Relaxed structures from a DFT study of an S vacancy near the interface of amorphous SiO2 on monolayer MoS2

They can include metastable forms and reference structures, such as a clean host or a free molecule. Learned potentials proposed many of the starting structures, and made any amorphous part.

A reaction's end (H10Mo16O86S31Si41), relaxed in r2SCAN+rVV10:
184
Lattice="12.6898 0 0 0 10.9897 0 0 0 22.2049" pbc="T T T"
S 0.816 0.023 1.535
S 2.406 2.736 1.511
S 8.763 2.729 1.508
S 11.919 2.726 1.495
S 5.615 2.751 1.466
S 0.814 5.514 1.497
S 3.953 5.46 1.523
S 7.146 5.469 1.524
S 10.322 5.499 1.51
S 5.565 8.192 1.523
S 8.746 8.235 1.527
S 11.916 8.249 1.544
S 3.986 10.915 1.471
S 7.165 10.96 1.508
S 10.345 10.972 1.528
S 2.407 8.225 1.568
Mo 4.051 1.768 2.994
Mo 11.913 4.581 3.045
Mo 7.168 1.815 3.053
Mo 10.341 1.823 3.078
Mo 0.808 1.912 3.064
Mo 2.305 4.545 3.058
Mo 5.554 4.535 3.07
Mo 8.747 4.558 3.067
Mo 0.804 7.317 3.099
Mo 3.981 7.28 3.092
Mo 7.162 7.3 3.075
Mo 10.327 7.322 3.084
Mo 5.57 10.041 3.06
Mo 2.416 10.085 3.086
Mo 8.745 10.057 3.077
Mo 11.931 10.083 3.095
H 1.656 3.193 4.131
H 3.094 2.273 4.287
S 4.003 0.008 4.608
S 0.848 0.078 4.624
S 5.56 2.703 4.603
S 8.743 2.729 4.626
S 11.922 2.778 4.616
S 3.927 5.401 4.616
S 0.778 5.472 4.646
S 7.147 5.46 4.623
S 10.327 5.478 4.619
S 2.404 8.24 4.646
S 5.576 8.206 4.622
S 8.736 8.225 4.638
S 7.151 10.975 4.619
S 10.322 10.977 4.627
S 11.912 8.244 4.653
H 4.88 8.794 6.816
O 11.179 1.357 7.119
H 11.808 6.695 7.232
O 4.621 9.551 7.353
H 10.786 0.558 7.485
O 10.985 3.958 7.676
H 10.247 8.355 7.714
O 11.03 6.639 7.797
O 9.711 9.165 7.763
O 0.65 2.739 7.93
O 7.205 9.859 8.013
Si 11.708 2.561 8.051
Si 5.662 10.089 8.461
Si 10.836 5.253 8.647
O 5.294 0.651 8.716
Si 8.428 9.082 8.744
O 3.11 2.14 8.877
O 8.034 7.555 9.102
Si 1.557 2.33 9.224
O 9.338 5.293 9.243
O 5.519 3.132 9.449
Si 4.573 1.834 9.525
O 6.619 5.414 9.491
O 11.394 2.235 9.627
O 0.927 0.911 9.773
O 11.995 5.122 9.767
Si 8.043 6.111 9.796
O 5.532 9.285 9.856
O 8.734 9.811 10.153
Si 5.542 4.51 10.286
O 4.054 5.127 10.261
O 1.316 3.458 10.384
O 1.647 6.054 10.448
O 11.195 10.739 10.422
Si 12.143 1.06 10.464
Si 0.581 4.866 10.717
O 3.687 7.645 10.706
Si 3.136 6.188 11.049
O 9.117 1.226 11.144
O 4.418 1.554 11.113
Si 4.533 8.943 11.059
Si 9.699 10.691 11.065
O 3.473 10.144 11.292
O 8.123 6.076 11.415
O 5.873 4.363 11.875
O 12.433 1.466 12.008
O 10.566 5.977 12.003
Si 3.751 0.507 12.143
O 9.146 3.66 12.189
O 0.183 4.983 12.302
O 6.981 2.133 12.413
Si 8.606 2.142 12.381
Si 9.15 5.284 12.37
O 5.451 8.743 12.386
O 0.746 10.072 12.514
O 9.74 10.091 12.576
O 2.365 1.143 12.669
O 3.125 5.954 12.663
O 12.539 7.603 12.755
Si 0.839 0.665 12.892
Si 11.89 6.131 12.915
Si 6.061 3.293 13.065
O 4.771 0.085 13.336
Si 0.7 8.769 13.467
O 7.304 10.333 13.524
Si 5.783 9.821 13.557
O 9.064 1.34 13.736
O 4.657 2.781 13.706
O 2.22 8.226 13.697
Si 8.854 10.706 13.803
O 8.872 5.594 13.922
Si 2.78 6.737 14.038
O 6.88 3.897 14.338
O 0.448 0.875 14.436
O 11.409 6.003 14.462
O 1.596 6.014 14.907
O 4.141 6.832 14.926
O 0.06 9.275 14.886
O 5.543 9.102 14.973
Si 9.902 6.046 15.077
Si 4.059 2.847 15.218
O 2.815 3.845 15.222
O 9.344 10.095 15.198
O 9.317 7.479 15.54
Si 0.271 10.731 15.58
O 3.559 1.399 15.725
Si 6.766 3.669 15.94
Si 4.817 7.965 15.859
Si 1.799 4.822 15.994
O 5.191 3.42 16.238
O 9.92 5 16.309
Si 9.238 8.907 16.284
O 7.601 2.35 16.41
O 11.747 0.219 16.489
O 0.503 3.945 16.467
O 1.625 10.707 16.457
O 3.661 8.693 16.73
O 7.363 4.913 16.799
O 5.923 7.395 16.918
Si 2.67 0.842 16.957
O 7.854 9.138 17.121
O 10.519 8.924 17.25
O 2.44 5.442 17.355
Si 8.841 4.915 17.514
O 9.6 1.113 17.6
O 1.887 2.054 17.681
Si 8.359 2.103 17.836
Si 0.606 3.049 17.844
Si 11.159 0.831 17.855
O 3.64 0.09 18.004
Si 6.665 8.407 17.972
Si 3.85 9.477 18.14
O 11.971 2.198 18.192
O 8.952 3.533 18.345
O 9.149 6.163 18.464
O 5.438 9.333 18.549
O 12.665 8.505 18.715
Si 11.151 9.087 18.728
H 6.772 0.809 18.787
Si 2.104 5.25 18.948
O 7.339 1.563 18.967
O 0.965 4.078 19.043
O 11.265 10.692 19.026
O 2.715 8.895 19.128
O 7.398 7.817 19.287
H 3.937 4.096 19.521
O 1.54 6.604 19.588
Si 1.311 8.202 19.6
Si 8.88 7.23 19.652
O 10.101 8.31 19.706
O 3.442 4.878 19.776
O 8.847 6.544 21.107
O 0.927 8.763 21.062
H 8.063 6.06 21.383
H 1.594 8.706 21.758

A reaction's end (H8Mo16O86S31Si41), relaxed in r2SCAN+rVV10:
182
Lattice="12.6898 0 0 0 10.9897 0 0 0 22.2049" pbc="T T T"
S 2.393 2.743 1.43
S 0.792 0.012 1.492
S 3.99 0.011 1.486
S 5.563 2.718 1.484
S 8.743 2.725 1.527
S 11.919 2.717 1.483
S 0.833 5.495 1.482
S 3.959 5.487 1.484
S 7.155 5.481 1.522
S 10.332 5.488 1.521
S 2.405 8.237 1.549
S 5.566 8.239 1.529
S 8.745 8.244 1.539
S 11.91 8.235 1.537
S 7.151 10.979 1.536
S 10.325 10.972 1.535
Mo 0.858 1.856 3.004
Mo 3.934 1.856 2.999
Mo 2.395 4.516 3.002
Mo 5.538 4.553 3.045
Mo 11.944 4.559 3.04
Mo 7.142 1.822 3.081
Mo 10.341 1.818 3.08
Mo 8.747 4.558 3.076
Mo 0.816 7.309 3.08
Mo 3.978 7.303 3.077
Mo 7.155 7.315 3.078
Mo 10.332 7.316 3.088
Mo 2.394 10.109 3.056
Mo 5.553 10.082 3.082
Mo 8.734 10.063 3.096
Mo 11.922 10.074 3.086
S 0.85 0.074 4.609
S 3.931 0.085 4.599
S 5.481 2.743 4.601
S 8.745 2.734 4.64
S 12.002 2.751 4.583
S 0.85 5.413 4.604
S 3.939 5.409 4.599
S 7.135 5.465 4.615
S 10.35 5.464 4.617
S 5.56 8.226 4.623
S 8.736 8.221 4.646
S 11.928 8.229 4.647
S 2.399 8.258 4.624
S 7.137 10.988 4.648
S 10.327 10.978 4.633
H 4.865 8.866 6.783
O 11.204 1.362 7.111
H 11.818 6.701 7.235
O 4.632 9.637 7.312
H 10.788 0.573 7.474
O 10.995 3.964 7.672
H 10.26 8.378 7.719
O 11.041 6.645 7.802
O 9.721 9.186 7.767
O 0.662 2.749 7.935
Si 11.721 2.568 8.047
O 7.213 9.873 8.014
Si 5.668 10.111 8.453
Si 10.843 5.257 8.646
Si 8.436 9.096 8.746
O 5.323 0.669 8.757
O 3.12 2.141 8.888
O 8.051 7.567 9.1
Si 1.566 2.333 9.229
O 9.344 5.298 9.241
Si 4.584 1.856 9.542
O 5.518 3.161 9.451
O 6.627 5.435 9.492
O 11.399 2.238 9.621
O 0.932 0.914 9.773
O 11.996 5.117 9.772
Si 8.055 6.124 9.794
O 5.508 9.255 9.814
O 8.733 9.824 10.158
Si 5.547 4.537 10.29
O 4.065 5.166 10.263
O 1.322 3.458 10.392
O 11.197 10.744 10.422
Si 12.147 1.064 10.461
O 1.644 6.056 10.45
Si 0.583 4.865 10.722
O 3.647 7.678 10.733
Si 4.527 8.963 11.045
O 9.124 1.239 11.146
O 4.428 1.597 11.134
Si 3.129 6.206 11.058
Si 9.703 10.703 11.067
O 3.492 10.187 11.271
O 8.134 6.09 11.413
O 5.876 4.384 11.879
O 12.436 1.471 12.005
O 10.575 5.994 12.004
Si 3.76 0.535 12.148
O 9.158 3.675 12.187
O 0.185 4.986 12.308
O 6.989 2.154 12.413
Si 8.614 2.158 12.382
Si 9.161 5.299 12.369
O 5.463 8.772 12.36
O 0.76 10.082 12.515
O 9.746 10.105 12.579
O 2.369 1.16 12.673
O 3.12 5.957 12.67
O 12.556 7.611 12.755
Si 0.844 0.676 12.891
Si 11.899 6.142 12.918
Si 6.066 3.311 13.067
O 4.771 0.097 13.342
Si 0.711 8.779 13.469
Si 5.79 9.835 13.546
O 7.309 10.354 13.518
O 9.071 1.356 13.736
O 4.665 2.796 13.711
O 2.232 8.237 13.705
Si 8.858 10.722 13.803
O 8.88 5.606 13.921
Si 2.784 6.745 14.044
O 6.885 3.914 14.341
O 0.45 0.886 14.434
O 11.415 6.019 14.464
O 1.599 6.027 14.916
O 4.148 6.836 14.927
O 0.067 9.286 14.885
O 5.558 9.099 14.955
Si 9.908 6.06 15.077
Si 4.066 2.862 15.222
O 2.821 3.859 15.227
O 9.345 10.11 15.198
O 9.319 7.492 15.539
Si 0.277 10.742 15.579
O 3.567 1.414 15.73
Si 6.772 3.684 15.942
Si 4.828 7.974 15.852
Si 1.804 4.834 16.001
O 5.197 3.436 16.242
O 9.927 5.015 16.309
Si 9.24 8.92 16.283
O 7.607 2.363 16.41
O 11.753 0.229 16.489
O 0.508 3.956 16.472
O 1.632 10.72 16.454
O 3.675 8.712 16.718
O 7.371 4.926 16.802
O 5.931 7.405 16.916
Si 2.676 0.855 16.958
O 7.857 9.152 17.122
O 10.522 8.937 17.248
O 2.445 5.451 17.363
Si 8.85 4.927 17.515
O 9.605 1.123 17.598
O 1.891 2.064 17.685
Si 8.366 2.114 17.835
Si 0.611 3.059 17.848
Si 11.164 0.841 17.855
O 3.645 0.1 18.005
Si 6.67 8.417 17.972
Si 3.856 9.487 18.133
O 11.975 2.208 18.193
O 8.961 3.544 18.344
O 9.158 6.172 18.469
O 5.443 9.341 18.549
O 12.669 8.515 18.705
Si 11.155 9.099 18.724
H 6.78 0.821 18.787
O 7.346 1.576 18.967
O 0.968 4.086 19.048
Si 2.106 5.259 18.956
O 11.27 10.702 19.026
O 2.72 8.896 19.114
O 7.404 7.826 19.286
H 3.937 4.107 19.535
O 1.538 6.614 19.593
Si 1.314 8.212 19.593
Si 8.887 7.241 19.654
O 10.107 8.323 19.704
O 3.442 4.89 19.788
O 8.857 6.561 21.111
O 0.932 8.785 21.051
H 8.074 6.077 21.391
H 1.592 8.707 21.752

A reaction's end (H10Mo16O86S31Si41), relaxed in HSE06+D3(BJ):
184
Lattice="12.6898 0 0 0 10.9897 0 0 0 22.2049" pbc="T T T"
S 2.397 2.766 1.421
S 0.796 0.04 1.466
S 3.996 0.04 1.459
S 7.156 0.013 1.504
S 10.331 0.005 1.504
S 5.565 2.738 1.46
S 8.749 2.748 1.498
S 11.928 2.738 1.459
S 0.841 5.516 1.458
S 3.96 5.508 1.459
S 7.159 5.501 1.494
S 10.341 5.509 1.493
S 2.409 8.261 1.522
S 5.57 8.262 1.499
S 8.752 8.265 1.506
S 11.916 8.257 1.506
Mo 7.149 1.844 3.033
Mo 10.345 1.84 3.032
Mo 0.859 1.876 2.967
Mo 3.943 1.878 2.962
Mo 2.4 4.543 2.966
Mo 5.543 4.575 2.998
Mo 8.754 4.581 3.027
Mo 11.95 4.582 2.996
Mo 0.819 7.333 3.032
Mo 3.983 7.326 3.028
Mo 7.162 7.338 3.026
Mo 10.338 7.338 3.038
Mo 2.4 10.134 3.007
Mo 5.559 10.106 3.032
Mo 8.74 10.084 3.043
Mo 11.926 10.096 3.036
S 0.854 0.089 4.544
S 3.938 0.102 4.534
S 5.494 2.767 4.538
S 12 2.775 4.52
S 0.851 5.44 4.54
S 3.949 5.438 4.537
S 7.142 5.489 4.546
S 5.568 8.248 4.549
S 7.146 0.019 4.577
S 10.329 0.007 4.563
S 8.75 2.758 4.571
S 10.355 5.488 4.551
S 8.741 8.244 4.572
S 2.403 8.283 4.552
S 11.931 8.254 4.577
H 4.901 8.92 6.632
O 11.262 1.337 7.048
O 4.635 9.632 7.221
H 1.321 7.44 7.318
H 10.748 0.598 7.375
H 12.03 6.797 7.579
O 11.02 3.925 7.665
H 10.221 8.251 7.684
O 9.68 9.055 7.712
O 11.123 6.611 7.838
O 0.688 2.708 7.915
Si 11.749 2.527 8.013
H 1.325 7.24 8.038
O 7.193 9.787 7.981
Si 5.649 10.048 8.397
Si 10.877 5.212 8.643
Si 8.416 9.016 8.713
O 5.334 0.599 8.755
O 3.132 2.071 8.878
O 8.026 7.505 9.127
Si 1.577 2.264 9.204
O 9.367 5.262 9.202
Si 4.591 1.784 9.536
O 5.522 3.088 9.456
O 6.662 5.335 9.494
O 11.415 2.159 9.574
O 0.938 0.839 9.719
O 5.435 9.148 9.716
O 12.019 5.045 9.774
Si 8.074 6.051 9.789
O 8.736 9.788 10.092
Si 5.571 4.46 10.296
O 4.105 5.117 10.267
Si 12.159 0.986 10.413
O 1.329 3.372 10.38
O 1.671 5.959 10.437
O 11.199 10.678 10.386
Si 0.603 4.779 10.717
O 3.631 7.608 10.769
Si 4.527 8.896 11.003
Si 9.702 10.642 11.022
O 9.132 1.176 11.122
O 4.431 1.52 11.124
Si 3.146 6.125 11.065
O 3.502 10.117 11.248
O 8.167 5.998 11.404
O 5.89 4.304 11.883
O 12.461 1.376 11.957
O 10.6 5.913 11.997
Si 3.768 0.455 12.132
O 9.197 3.596 12.188
O 0.207 4.911 12.298
O 5.523 8.74 12.275
O 7.024 2.098 12.426
Si 8.644 2.085 12.371
Si 9.191 5.216 12.365
O 0.784 9.99 12.502
O 9.732 10.021 12.523
O 2.378 1.069 12.662
O 3.118 5.859 12.669
O 12.563 7.533 12.75
Si 0.853 0.586 12.86
Si 11.919 6.062 12.908
Si 6.096 3.247 13.079
O 4.779 0.013 13.319
Si 0.726 8.694 13.461
Si 5.813 9.765 13.498
O 7.322 10.299 13.509
O 9.112 1.268 13.708
O 4.705 2.723 13.729
O 2.232 8.131 13.704
Si 8.878 10.64 13.766
O 8.912 5.527 13.913
Si 2.792 6.646 14.042
O 6.909 3.859 14.348
O 0.434 0.806 14.393
O 11.441 5.932 14.452
O 1.627 5.926 14.93
O 4.165 6.743 14.903
O 5.573 8.991 14.88
O 0.09 9.213 14.87
Si 9.939 5.98 15.068
O 9.378 10.014 15.148
Si 4.113 2.79 15.24
O 2.861 3.772 15.25
O 9.358 7.412 15.524
Si 0.304 10.672 15.547
O 3.632 1.344 15.756
Si 4.854 7.889 15.804
Si 6.809 3.618 15.946
Si 1.838 4.74 16.016
Si 9.266 8.845 16.249
O 5.24 3.373 16.253
O 9.96 4.947 16.305
O 7.642 2.295 16.4
O 1.678 10.659 16.385
O 11.804 0.152 16.486
O 0.548 3.858 16.485
O 3.712 8.637 16.669
O 7.414 4.849 16.812
Si 2.711 0.767 16.948
O 5.96 7.328 16.861
O 7.874 9.077 17.068
O 10.532 8.872 17.23
O 2.467 5.36 17.378
Si 8.894 4.842 17.516
O 9.646 1.046 17.567
O 1.917 1.957 17.688
Si 11.198 0.759 17.843
Si 8.408 2.033 17.815
Si 0.648 2.96 17.857
Si 6.697 8.334 17.92
O 3.651 10.979 18
Si 3.879 9.38 18.098
O 12.009 2.118 18.198
O 9.009 3.454 18.328
O 9.206 6.065 18.492
O 5.465 9.24 18.511
O 12.684 8.435 18.685
Si 11.173 9.02 18.702
H 6.827 0.739 18.767
O 7.397 1.487 18.948
Si 2.121 5.174 18.966
O 11.288 10.619 19.01
O 1.011 3.98 19.059
O 2.743 8.761 19.06
O 7.439 7.741 19.223
H 3.962 4.059 19.578
O 1.518 6.521 19.584
Si 8.909 7.165 19.637
Si 1.329 8.122 19.565
O 10.129 8.242 19.68
O 3.457 4.838 19.81
O 0.981 8.722 21.015
O 8.843 6.528 21.107
H 8.051 6.072 21.397
H 1.637 8.628 21.714

A reaction's end (H10Mo16O86S31Si41), relaxed in HSE06+D3(BJ):
184
Lattice="12.6898 0 0 0 10.9897 0 0 0 22.2049" pbc="T T T"
S 0.748 0.034 1.488
S 3.966 0.025 1.477
S 7.123 0.036 1.53
S 10.283 0.032 1.53
S 2.357 2.783 1.509
S 5.517 2.751 1.525
S 8.708 2.761 1.542
S 11.898 2.75 1.523
S 0.722 5.546 1.458
S 3.995 5.532 1.462
S 7.123 5.497 1.534
S 10.29 5.507 1.532
S 2.371 8.255 1.508
S 5.559 8.275 1.505
S 8.71 8.278 1.524
S 11.845 8.279 1.51
Mo 0.844 1.8 3.037
Mo 3.882 1.789 3.026
Mo 11.899 4.607 3.045
Mo 2.352 4.689 2.975
Mo 3.963 7.344 3.022
Mo 7.131 7.346 3.049
Mo 0.756 7.356 3.024
Mo 2.361 10.103 3.009
Mo 7.108 1.855 3.073
Mo 10.305 1.854 3.073
Mo 5.508 4.596 3.053
Mo 8.711 4.589 3.072
Mo 10.286 7.35 3.058
Mo 5.527 10.103 3.052
Mo 8.7 10.095 3.067
Mo 11.877 10.101 3.057
H 2.379 1.897 4.099
H 2.319 3.626 4.269
S 2.361 8.269 4.548
S 0.803 0.009 4.588
S 3.913 0.012 4.578
S 7.107 0.023 4.604
S 10.285 0.015 4.591
S 5.446 2.751 4.572
S 8.709 2.764 4.615
S 11.965 2.768 4.552
S 0.788 5.532 4.562
S 3.92 5.521 4.561
S 7.108 5.509 4.591
S 10.305 5.509 4.591
S 5.535 8.252 4.561
S 8.701 8.257 4.598
S 11.881 8.264 4.586
H 4.909 8.86 6.695
O 11.24 1.319 7.075
H 11.896 6.647 7.245
O 4.649 9.589 7.264
H 10.792 0.549 7.431
O 11.029 3.913 7.662
H 10.25 8.262 7.695
O 9.707 9.065 7.726
O 11.103 6.588 7.783
O 0.693 2.691 7.906
Si 11.754 2.514 8.019
O 7.217 9.794 7.987
Si 5.675 10.05 8.415
Si 10.885 5.208 8.629
O 5.342 0.607 8.731
Si 8.438 9.021 8.72
O 3.144 2.081 8.872
O 8.044 7.509 9.126
Si 1.589 2.271 9.201
O 9.385 5.268 9.214
Si 4.604 1.785 9.526
O 5.54 3.086 9.455
O 6.676 5.338 9.492
O 11.433 2.168 9.588
O 0.956 0.85 9.732
O 12.033 5.067 9.755
Si 8.088 6.055 9.791
O 5.491 9.189 9.763
O 8.758 9.789 10.101
Si 5.585 4.459 10.293
O 4.115 5.106 10.263
Si 12.178 0.997 10.428
O 1.339 3.392 10.362
O 1.691 5.978 10.43
O 11.217 10.688 10.4
Si 0.617 4.802 10.701
O 3.683 7.602 10.747
Si 4.555 8.897 11.022
Si 9.719 10.648 11.032
O 9.146 1.181 11.127
O 4.443 1.508 11.111
Si 3.167 6.131 11.054
O 3.512 10.104 11.268
O 8.174 6.005 11.407
O 5.905 4.307 11.881
O 12.478 1.392 11.97
O 10.608 5.921 11.994
Si 3.782 0.454 12.132
O 9.207 3.603 12.189
O 0.219 4.928 12.282
O 5.529 8.732 12.309
O 7.036 2.101 12.426
Si 8.655 2.092 12.374
Si 9.201 5.224 12.366
O 0.794 10.003 12.506
O 9.746 10.03 12.533
O 2.396 1.077 12.663
O 3.139 5.874 12.661
O 12.569 7.547 12.748
Si 0.871 0.597 12.868
Si 11.93 6.073 12.901
Si 6.11 3.252 13.078
O 4.797 0.025 13.321
Si 0.737 8.704 13.46
Si 5.824 9.773 13.516
O 7.335 10.302 13.521
O 9.122 1.277 13.713
O 4.718 2.731 13.728
O 2.243 8.139 13.699
Si 8.89 10.649 13.774
O 8.926 5.534 13.915
Si 2.807 6.656 14.035
O 6.924 3.865 14.346
O 0.457 0.815 14.402
O 11.456 5.938 14.446
O 1.643 5.93 14.92
O 4.177 6.758 14.9
O 5.576 9.015 14.906
O 0.105 9.22 14.872
Si 9.955 5.99 15.067
Si 4.129 2.796 15.24
O 9.391 10.027 15.157
O 2.879 3.78 15.252
O 9.374 7.423 15.519
Si 0.321 10.677 15.553
O 3.647 1.35 15.756
Si 4.86 7.897 15.814
Si 6.827 3.624 15.944
Si 1.852 4.749 16.012
O 5.258 3.376 16.253
O 9.978 4.962 16.308
Si 9.276 8.852 16.252
O 7.661 2.302 16.399
O 1.693 10.663 16.394
O 11.819 0.155 16.49
O 0.564 3.864 16.481
O 3.714 8.632 16.686
O 7.431 4.856 16.811
O 5.968 7.332 16.868
Si 2.728 0.774 16.95
O 7.882 9.08 17.069
O 10.539 8.878 17.236
O 2.477 5.376 17.373
Si 8.91 4.852 17.517
O 9.662 1.053 17.571
O 1.935 1.966 17.689
Si 11.214 0.764 17.846
Si 8.425 2.041 17.815
Si 0.665 2.968 17.854
Si 6.706 8.339 17.924
O 3.668 10.986 18.002
Si 3.888 9.386 18.108
O 12.027 2.123 18.198
O 9.027 3.462 18.326
O 9.217 6.072 18.498
O 5.474 9.244 18.518
O 0.005 8.44 18.679
Si 11.184 9.025 18.706
H 6.838 0.753 18.764
O 7.412 1.498 18.947
Si 2.135 5.186 18.961
O 11.302 10.625 19.014
O 1.026 3.991 19.055
O 2.75 8.78 19.076
O 7.451 7.748 19.228
H 3.984 4.076 19.557
O 1.534 6.531 19.585
Si 8.921 7.172 19.642
Si 1.335 8.13 19.567
O 10.142 8.248 19.686
O 3.474 4.848 19.8
O 0.968 8.726 21.015
O 8.849 6.538 21.115
H 8.058 6.075 21.394
H 1.612 8.62 21.723

A reaction's end (H8Mo16O86S31Si41), relaxed in HSE06+D3(BJ):
182
Lattice="12.6898 0 0 0 10.9897 0 0 0 22.2049" pbc="T T T"
S 2.353 2.797 1.448
S 7.112 0.044 1.532
S 10.287 0.037 1.532
S 0.753 0.071 1.494
S 3.952 0.071 1.487
S 5.521 2.769 1.487
S 8.705 2.779 1.525
S 11.885 2.769 1.486
S 0.798 5.547 1.486
S 3.916 5.539 1.487
S 7.116 5.533 1.52
S 10.297 5.54 1.52
S 5.526 8.293 1.527
S 8.708 8.298 1.533
S 11.873 8.289 1.532
S 2.367 8.292 1.55
Mo 0.816 1.908 2.995
Mo 3.899 1.909 2.989
Mo 2.357 4.574 2.994
Mo 5.499 4.607 3.025
Mo 11.906 4.613 3.022
Mo 2.356 10.165 3.035
Mo 7.105 1.875 3.06
Mo 10.301 1.872 3.059
Mo 8.71 4.612 3.053
Mo 0.776 7.365 3.059
Mo 3.939 7.358 3.056
Mo 7.119 7.369 3.053
Mo 10.294 7.37 3.063
Mo 5.516 10.137 3.06
Mo 8.696 10.116 3.071
Mo 11.882 10.128 3.064
S 11.956 2.807 4.547
S 10.286 0.04 4.591
S 0.81 0.121 4.572
S 3.894 0.134 4.561
S 7.102 0.051 4.605
S 5.45 2.798 4.565
S 8.706 2.789 4.598
S 0.806 5.473 4.568
S 3.906 5.468 4.564
S 7.099 5.52 4.572
S 10.311 5.519 4.575
S 2.359 8.313 4.582
S 5.524 8.279 4.577
S 8.698 8.275 4.6
S 11.887 8.283 4.603
H 4.894 8.977 6.665
O 11.207 1.381 7.081
O 4.643 9.71 7.235
H 11.865 6.696 7.257
H 10.788 0.593 7.429
O 11.009 3.963 7.683
H 10.227 8.321 7.72
O 11.079 6.637 7.803
O 9.687 9.125 7.754
O 0.67 2.735 7.929
Si 11.73 2.562 8.038
O 7.195 9.85 8.017
Si 5.648 10.11 8.425
Si 10.863 5.257 8.649
Si 8.416 9.076 8.748
O 5.332 0.658 8.793
O 3.121 2.122 8.902
O 8.026 7.561 9.147
Si 1.564 2.313 9.224
O 9.364 5.317 9.236
O 5.507 3.15 9.477
O 6.658 5.392 9.515
Si 4.58 1.844 9.564
O 11.408 2.209 9.604
O 5.421 9.195 9.732
O 0.931 0.891 9.753
O 12.009 5.112 9.777
Si 8.068 6.108 9.813
O 8.73 9.838 10.134
Si 5.563 4.521 10.319
O 4.101 5.185 10.29
Si 12.153 1.04 10.448
O 1.313 3.433 10.386
O 11.192 10.732 10.423
O 1.665 6.019 10.455
Si 0.591 4.843 10.724
O 3.62 7.672 10.811
Si 4.521 8.957 11.027
Si 3.135 6.185 11.089
Si 9.696 10.698 11.059
O 9.125 1.232 11.153
O 4.42 1.59 11.153
O 3.502 10.184 11.27
O 8.154 6.058 11.429
O 5.882 4.361 11.906
O 12.455 1.435 11.99
O 10.587 5.976 12.016
Si 3.763 0.519 12.159
O 9.188 3.656 12.212
O 0.193 4.97 12.306
O 5.525 8.809 12.293
Si 8.636 2.145 12.399
Si 9.181 5.277 12.388
O 7.016 2.156 12.452
O 0.78 10.049 12.531
O 9.727 10.082 12.561
O 2.372 1.129 12.694
O 3.104 5.91 12.693
O 12.555 7.592 12.771
Si 0.848 0.644 12.892
Si 11.91 6.121 12.923
Si 6.088 3.306 13.103
O 4.773 0.075 13.347
Si 0.719 8.75 13.486
Si 5.807 9.827 13.524
O 7.316 10.363 13.546
O 9.105 1.332 13.739
O 2.224 8.184 13.73
O 4.698 2.783 13.757
Si 8.872 10.704 13.801
O 8.904 5.588 13.936
Si 2.782 6.698 14.066
O 0.427 0.862 14.424
O 6.902 3.919 14.371
O 11.435 5.987 14.468
O 4.155 6.796 14.926
O 5.562 9.045 14.901
O 0.083 9.268 14.896
O 1.618 5.978 14.956
Si 9.935 6.04 15.088
O 9.371 10.08 15.184
Si 4.109 2.847 15.269
O 2.856 3.828 15.282
O 9.357 7.474 15.543
Si 0.299 10.726 15.576
O 3.63 1.4 15.786
Si 4.845 7.943 15.825
Si 6.806 3.677 15.969
Si 1.83 4.796 16.044
O 5.238 3.43 16.281
O 9.957 5.009 16.327
Si 9.258 8.902 16.276
O 7.64 2.354 16.422
O 1.675 10.712 16.411
O 11.802 0.202 16.52
O 0.541 3.911 16.514
O 3.704 8.69 16.693
O 7.412 4.908 16.836
O 5.952 7.382 16.883
Si 2.707 0.822 16.975
O 7.864 9.13 17.093
O 10.52 8.927 17.262
O 2.456 5.42 17.406
Si 8.893 4.901 17.538
O 9.641 1.102 17.593
O 1.912 2.011 17.716
Si 8.406 2.092 17.837
Si 11.193 0.812 17.873
Si 0.643 3.013 17.886
Si 6.687 8.385 17.944
O 3.645 0.042 18.028
Si 3.87 9.431 18.123
O 12.005 2.17 18.228
O 9.009 3.512 18.349
O 9.204 6.123 18.515
O 5.455 9.289 18.537
O 12.673 8.489 18.712
Si 11.162 9.074 18.733
H 6.822 0.802 18.79
O 7.393 1.55 18.971
Si 2.113 5.231 18.994
O 11.278 10.673 19.042
O 1.006 4.033 19.088
O 2.733 8.813 19.083
O 7.43 7.791 19.247
H 3.963 4.126 19.592
O 1.508 6.575 19.616
Si 1.318 8.176 19.591
Si 8.9 7.218 19.662
O 10.118 8.297 19.712
O 3.452 4.896 19.835
O 0.971 8.78 21.04
O 8.829 6.576 21.131
H 8.037 6.115 21.411
H 1.622 8.679 21.742
